Relaxed point defects in PBrZn2 (Pna21)

Each is one defect in a periodic cell, named by the atoms that it adds and removes. Nearby atoms may have rearranged, and its site needn't be the most stable one. Unless it was free, the lattice is the bulk crystal's, which may come from another functional.

Zn in place of one Br atom (Br11P12Zn25, charge -4, atomic moments summing to 0.3 μB), relaxed in r2SCAN:
48
Lattice="-7.0498 0 6.6478 0 -8.0299 6.6478 7.0498 8.0299 6.6478" pbc="T T T"
Zn 1.099 0.795 1.956
P -0.427 -0.674 3.122
Zn 0.002 -0.451 5.343
Zn 3.168 4.585 5.499
Zn 2.85 1.525 5.867
Zn -4.166 1.234 5.994
Zn -0.591 -5.288 6.1
Zn -0.899 2.648 6.322
Br -2.782 -0.99 6.474
Br 0.576 -2.973 6.557
P 0.729 1.119 6.814
P 4.296 3.075 6.768
Zn -0.051 0.615 8.85
Zn -3.023 -4.789 8.893
Zn 4.065 3.317 9
Zn 4.223 -1.529 9.257
Zn 0.873 5.25 9.336
Zn 4.439 6.818 9.448
Zn -6.261 -2.547 9.471
Zn -3.471 -1.137 9.519
Zn 0.53 -2.484 9.812
Br -4.119 -7.124 9.862
Br 6.497 2.948 9.935
P -4.219 -3.265 10.018
P 2.69 -3.043 9.965
P -1.116 -0.98 10.012
Br 3.156 1.008 10.045
P 3.055 5.086 10.002
Br -0.31 3.022 10.112
Br -0.848 -4.89 10.279
Zn -4.298 0.884 10.312
Zn -3.953 -3.536 12.237
Zn -0.559 -0.546 12.159
Zn 3.329 4.822 12.253
Zn 2.907 1.29 12.62
Zn -0.62 2.767 12.702
P -6.375 -7.142 13.008
Br 4.214 -0.995 13.259
P 0.717 0.982 13.261
P 4.261 3.009 13.29
Br 0.747 5.027 13.277
Br 0.697 -3.032 13.375
Br -2.863 -1.157 13.412
P -3.054 -5.073 13.617
Zn 0.34 0.59 15.471
Zn -4.524 -5.148 15.554
P -0.655 -1.17 16.513
Zn -0.414 -0.835 18.735

Zn in place of one P atom (Br12P11Zn25, charge +1), relaxed in r2SCAN:
48
Lattice="-7.0498 0 6.6478 0 -8.0299 6.6478 7.0498 8.0299 6.6478" pbc="T T T"
Zn 0.071 1.149 2.531
P -0.703 -0.889 3.184
Zn -0.364 -0.675 5.436
Zn 3.199 4.701 5.547
Zn -4.009 0.788 5.664
Zn 2.78 1.309 6.131
Zn -0.881 2.685 6.251
Br -2.743 -1.179 6.581
P 4.221 2.978 6.597
Br 0.571 -3.01 6.735
P 0.596 0.986 6.651
Zn -0.639 -5.173 7.254
Zn -3.505 -4.623 8.733
Zn -3.429 3.201 8.844
Zn 4.052 3.274 8.849
Zn 0.285 0.789 8.898
Zn -6.454 -2.665 9.237
Zn 4.2 6.66 9.247
Zn 0.736 5.336 9.286
Zn 0.772 -2.476 9.471
Zn -2.86 -1.336 9.564
Zn 4.326 -1.253 9.594
Br -4.057 -7.059 9.837
Br -0.639 3.073 9.891
Br 6.461 3.091 9.873
P 2.894 4.928 9.913
P -4.333 -2.978 10.008
P 2.905 -2.995 9.967
P -0.715 -0.888 10.039
Br -4.292 0.995 9.968
Br 2.992 0.972 9.967
Br -0.754 -4.776 10.202
Zn 0.653 7.375 11.942
Zn 3.352 4.592 12.1
Zn -4.019 -3.45 12.209
Zn -0.485 -0.717 12.309
Zn -0.702 2.687 12.508
Zn 2.897 1.11 12.663
P 0.683 1.033 13.188
Br 0.719 5.072 13.238
P -3.172 -5.282 13.275
Br 0.439 -3.07 13.332
Br -2.941 -1.09 13.34
Br 4.019 -1.104 13.282
P 4.228 2.871 13.303
Zn -6.009 -6.902 13.59
Zn 0.268 0.831 15.393
P -0.5 -0.897 16.642

Zn in place of one P atom (Br12P11Zn25, charge +3), relaxed in r2SCAN:
48
Lattice="-7.0498 0 6.6478 0 -8.0299 6.6478 7.0498 8.0299 6.6478" pbc="T T T"
Zn 0.197 1.104 2.085
P -0.633 -0.814 3.054
Zn -0.279 -0.534 5.285
Zn 3.089 4.592 5.518
Zn -3.324 1.042 5.613
Zn -0.61 -5.002 6.104
Zn 2.755 1.293 6.103
Zn -0.721 2.865 6.184
Br 0.602 -2.847 6.605
Br -2.875 -1.086 6.608
P 0.562 1.042 6.651
P 4.172 2.962 6.66
Zn 3.691 3.229 8.845
Zn -3.135 -4.674 8.891
Zn 0.32 0.702 8.884
Zn -3.041 3.164 9.096
Zn -6.316 -2.586 9.33
Zn 4.163 -1.314 9.352
Zn 0.677 5.354 9.402
Zn 4.251 6.623 9.366
Zn 0.671 -2.665 9.562
Zn -2.832 -1.265 9.56
P 2.85 -3.086 9.938
Br -4.06 -7.082 9.975
P -4.198 -3.008 9.965
Br -4.157 0.99 9.999
Br 2.88 0.977 10.014
Br -0.636 3.014 10.001
P 2.841 4.974 9.996
Br -0.742 -4.914 10.145
P -0.668 -0.934 10.067
Br 6.633 3.029 10.207
Zn 3.331 4.556 12.15
Zn -0.898 6.576 12.143
Zn -3.941 -3.198 12.208
Zn -0.379 -0.657 12.301
Zn 2.824 1.254 12.661
Zn -0.707 2.638 12.781
Br 4.011 -1.107 13.313
Br -2.976 -1.029 13.335
Br 0.538 5.013 13.338
P -3.074 -5.018 13.374
Br 0.526 -3.013 13.361
P 0.7 0.993 13.424
P 4.274 2.872 13.358
Zn -5.315 -5.641 13.95
Zn 0.286 0.839 15.658
P -0.715 -0.963 16.622

Zn in place of one P atom (Br12P11Zn25, charge -1), relaxed in r2SCAN:
48
Lattice="-7.0498 0 6.6478 0 -8.0299 6.6478 7.0498 8.0299 6.6478" pbc="T T T"
Zn 0.508 0.973 2.37
P -0.528 -0.891 3.244
Zn -0.243 -0.721 5.509
Zn 3.134 4.804 5.601
Zn -0.77 -5.591 5.783
Zn -4.168 0.464 5.906
Zn -0.997 2.637 6.104
Zn 2.726 1.397 6.157
Br 0.639 -2.931 6.706
Br -2.593 -1.259 6.699
P 0.548 1.057 6.707
P 4.148 3.072 6.653
Zn -3.072 -4.763 8.853
Zn -3.51 3.16 8.876
Zn 3.872 3.412 8.868
Zn 0.299 0.827 8.968
Zn -6.303 -2.645 9.2
Zn 0.774 -2.587 9.409
Zn 4.324 6.769 9.389
Zn 4.273 -1.196 9.525
Zn 0.709 5.486 9.486
Zn -2.781 -1.413 9.645
Br 6.343 3.173 9.776
Br -3.908 -7.018 9.852
P -4.206 -3.12 9.971
P 2.916 -2.997 9.993
Br 2.903 1.026 9.983
Br -0.544 3.114 10.004
P 2.888 5.101 10.005
P -0.63 -0.948 10.051
Br -0.719 -4.876 10.213
Br -3.916 0.933 10.25
Zn -4.129 -3.608 12.188
Zn 3.132 4.611 12.2
Zn -0.486 -0.789 12.327
Zn -0.727 2.819 12.664
Zn 2.782 1.227 12.83
P 0.562 1.029 13.212
P -3.253 -5.382 13.326
P 4.21 2.932 13.263
Br 0.676 4.97 13.296
Br 0.423 -3.013 13.43
Br -2.912 -1.036 13.436
Br 3.934 -1.041 13.354
Zn -5.794 -6.144 13.661
Zn 0.13 0.701 15.373
P -0.608 -0.818 16.859
Zn 0.555 0.319 18.52

Zn in place of one P atom (Br12P11Zn25, charge -3), relaxed in r2SCAN:
48
Lattice="-7.0498 0 6.6478 0 -8.0299 6.6478 7.0498 8.0299 6.6478" pbc="T T T"
Zn 0.104 -0.031 1.499
P -0.675 -1.122 3.342
Zn -0.277 -0.612 5.531
Zn 3.005 4.66 5.552
Zn -0.877 -5.699 5.994
Zn -0.641 2.905 5.99
Zn 2.912 1.23 6.074
P 0.693 1.145 6.613
Br 0.781 -2.686 6.655
Br -2.747 -1.096 6.669
P 4.141 3.048 6.683
Zn 1.079 -5.981 7.364
Zn 0.318 0.839 8.839
Zn -2.992 -4.697 8.905
Zn 3.831 3.27 8.916
Zn -6.375 -2.839 9.387
Zn 0.826 -2.528 9.376
Zn -2.823 -1.31 9.402
Zn 4.214 6.671 9.372
Br -3.875 -7.042 9.715
Br 6.313 2.996 9.832
P -4.18 -3.052 9.946
P 2.939 -3.1 9.935
Zn 4.392 -1.348 9.935
P -0.644 -0.913 9.924
Zn 0.644 5.414 9.867
Br -0.627 -4.789 10.036
Br 2.932 0.972 10.031
P 2.842 4.995 10.012
Br -0.493 3.098 10.086
Br -3.839 0.909 10.195
Zn -3.887 -3.409 12.172
Zn -0.488 -0.724 12.181
Zn 3.193 4.768 12.238
Zn -4.24 -6.773 12.379
Zn -0.723 2.807 12.739
Zn 2.725 1.266 12.911
P -2.819 -5.107 13.221
Br 0.579 -2.916 13.329
Br 3.867 -1.068 13.328
P 0.515 0.973 13.299
P 4.109 3.014 13.299
Br -2.814 -1.012 13.369
Br 0.651 4.885 13.382
Zn -4.104 -4.97 15.162
Zn 0.147 0.583 15.478
P -0.518 -0.772 17.141
Zn 0.568 0.314 19.03

Zn in place of one P atom (Br12P11Zn25, charge +2, atomic moments summing to 0.5 μB), relaxed in r2SCAN:
48
Lattice="-7.0498 0 6.6478 0 -8.0299 6.6478 7.0498 8.0299 6.6478" pbc="T T T"
Zn 0.458 1.072 2.317
P -0.589 -0.807 3.168
Zn -0.272 -0.597 5.418
Zn -3.466 1.066 5.591
Zn 3.078 4.622 5.556
Zn -0.541 -5.389 5.921
Zn 2.747 1.306 6.164
Zn -0.813 2.847 6.171
Br -2.904 -1.046 6.598
Br 0.601 -2.833 6.674
P 0.543 1.085 6.687
P 4.16 2.988 6.682
Zn -3.075 -4.65 8.831
Zn 0.297 0.751 8.919
Zn 3.829 3.259 8.9
Zn -3.185 3.133 9.084
Zn -6.325 -2.584 9.329
Zn 4.189 -1.317 9.342
Zn 0.705 -2.668 9.437
Zn 0.69 5.366 9.414
Zn 4.301 6.669 9.392
Zn -2.815 -1.343 9.658
Br -4.084 -7.062 9.923
Br 6.423 3.095 9.944
P -4.218 -3.073 9.979
P 2.861 -3.059 9.978
Br 2.898 0.989 10.009
Br -0.641 3.055 10.003
P 2.87 5.012 9.972
P -0.64 -0.963 10.052
Br -0.743 -4.892 10.161
Br -4.007 0.94 10.174
Zn 3.422 4.605 12.109
Zn -4.067 -3.26 12.247
Zn -0.877 6.683 12.157
Zn -0.343 -0.704 12.287
Zn 2.813 1.347 12.662
Zn -0.746 2.648 12.706
Br -2.962 -1.038 13.343
Br 4.045 -1.047 13.34
P 4.344 2.91 13.292
Br 0.508 5.055 13.328
P -3.13 -5.043 13.402
Br 0.511 -3.015 13.382
P 0.683 1.014 13.366
Zn -5.494 -5.814 13.76
Zn 0.262 0.872 15.596
P -0.691 -0.927 16.618

Zn in place of one P atom (Br12P11Zn25, charge -2, atomic moments summing to 0.5 μB), relaxed in r2SCAN:
48
Lattice="-7.0498 0 6.6478 0 -8.0299 6.6478 7.0498 8.0299 6.6478" pbc="T T T"
Zn 0.59 1.064 2.319
P -0.5 -0.792 3.195
Zn -0.255 -0.588 5.481
Zn 3.068 4.696 5.51
Zn -0.773 -5.546 5.733
Zn -4.082 0.632 5.903
Zn -0.765 2.863 6.113
Zn 2.862 1.261 6.265
Br -2.634 -1.241 6.647
P 4.178 3.07 6.638
P 0.627 1.143 6.7
Br 0.622 -2.625 6.765
Zn -3.111 -4.754 8.833
Zn 0.102 0.865 8.896
Zn 3.89 3.356 8.86
Zn -6.289 -2.573 9.202
Zn 4.371 6.8 9.302
Zn 0.764 -2.467 9.41
Zn 4.323 -1.349 9.567
Zn 0.778 5.473 9.68
Br -3.951 -7.073 9.782
Br 6.317 3.124 9.806
P 2.869 -3.119 9.895
Zn -2.887 -1.527 9.987
Br 2.939 0.963 10.016
P 2.984 5.104 9.978
P -4.311 -3.265 10.069
P -0.726 -0.908 10.069
Br -0.461 3.154 10.064
Br -0.724 -4.82 10.15
Br -3.973 0.803 10.324
Zn -4.629 -4.249 12.129
Zn 3.264 4.699 12.192
Zn -0.441 -0.664 12.313
Zn 2.837 1.22 12.736
Zn -0.681 2.847 12.686
P -2.989 -5.404 13.283
Br 3.951 -1.071 13.271
P 0.635 1.081 13.27
P 4.217 2.951 13.253
Br 0.693 5.027 13.3
Br 0.535 -2.934 13.366
Zn -5.848 -6.026 13.544
Br -2.8 -0.94 13.515
Zn -4.172 -5.046 15.223
Zn 0.229 0.643 15.422
P -0.574 -0.827 16.922
Zn 0.541 0.164 18.755
